Computed properties of Ca6PtO8 (Fm-3m)

The starting structure is a guess, made by putting other elements into another crystal's structure, and relaxing or resizing it with learned potentials.

The geometry is from r2SCAN (our DFT code, 500 eV cutoff) under symmetry constraints. Single-point runs followed with the hybrid HSE06 (VASP).

Computing times, on virtual CPUs of a shared AMD EPYC server
Method | k-points | One run
r2SCAN (our DFT code) | 5×5×5 | 23 s on 1 CPU
r2SCAN (VASP) | 5×5×5 | not given
TASK (GPAW) | 5×5×5 | not given
SCAN (VASP) | 5×5×5 | not given
RS-DDH (our DFT code) | 3×3×3 | 47 s on 1 CPU
HSE06 (VASP) | 3×3×3 | not given
HSE06+BSE (VASP) | 4×4×4 | not given
One run is the wall time to compute the 15-atom cell from scratch, at fixed geometry with those k-points, plus any analysis of its bands, orbitals and charges, which differs between methods. One run of RS-DDH (our DFT code) leaves out the run for its permittivity. The time of a method with +BSE in its name includes its semilocal bands and screening, but not the run whose gap it borrows.

Spin-orbit coupling is left out of the properties listed below, though the crystal holds Pt. For the thermal conductivity, force constants were fitted to randomly displaced supercells, with k-meshes of their own, for the phonons' Boltzmann equation with three-phonon, four-phonon and isotope scattering. The crystal is perfect, ordered and at its 0 K volume, and conduction and scattering by electrons are left out. With r2SCAN or PBEsol, half of about 90 measured crystals came within a fifth and nine in ten within a factor of 2, not counting the softest and most anharmonic, for which no value is given. Heat that tunnels between modes is added, by Wigner's formula. A learned potential lacks long-range dipole forces, and is typically 10 to 25% from DFT.

data_Ca6PtO8
_symmetry_space_group_name_H-M 'Fm-3m'
_symmetry_Int_Tables_number 225
_cell_length_a 9.444
_cell_length_b 9.444
_cell_length_c 9.444
_cell_angle_alpha 90
_cell_angle_beta 90
_cell_angle_gamma 90
loop_
_atom_site_label
_atom_site_fract_x
_atom_site_fract_y
_atom_site_fract_z
O1 0.25 0.25 0.25
O2 0 0 0.2206
Ca1 0 0.25 0.25
Pt1 0 0 0

Property | r2SCAN | HSE06
Band gap (eV) | 2.26 | 3.59
Formation energy (eV/atom) | −2.757 | n/a
Volume per atom (Å³) | 14.04 | n/a
Mean lattice thermal conductivity at 300 K (W/(m K)) | 12.38 | n/a

In r2SCAN the gap is direct; the valence edge is mainly O p and Pt d; the conduction edge is mainly Pt d and O p. The hybrid RS-DDH in our DFT code disagrees on the band gap, giving 4.53 eV. Excitons were added by the Bethe-Salpeter equation (HSE06+BSE, in VASP), on r2SCAN bands moved rigidly to the gap of HSE06. In tests, such excitons' binding energies lay 10 to 90% above those of published calculations. The ions are held still. In a polar crystal their screening weakens the real binding, at times severalfold if it is well under 1 eV. In HSE06+BSE, the lowest direct exciton's binding energy is 1.95 eV. The binding energy counts from the smallest direct gap, and that exciton is dark or weak.

At 0 K, r2SCAN finds no imaginary vibration at the zone centre.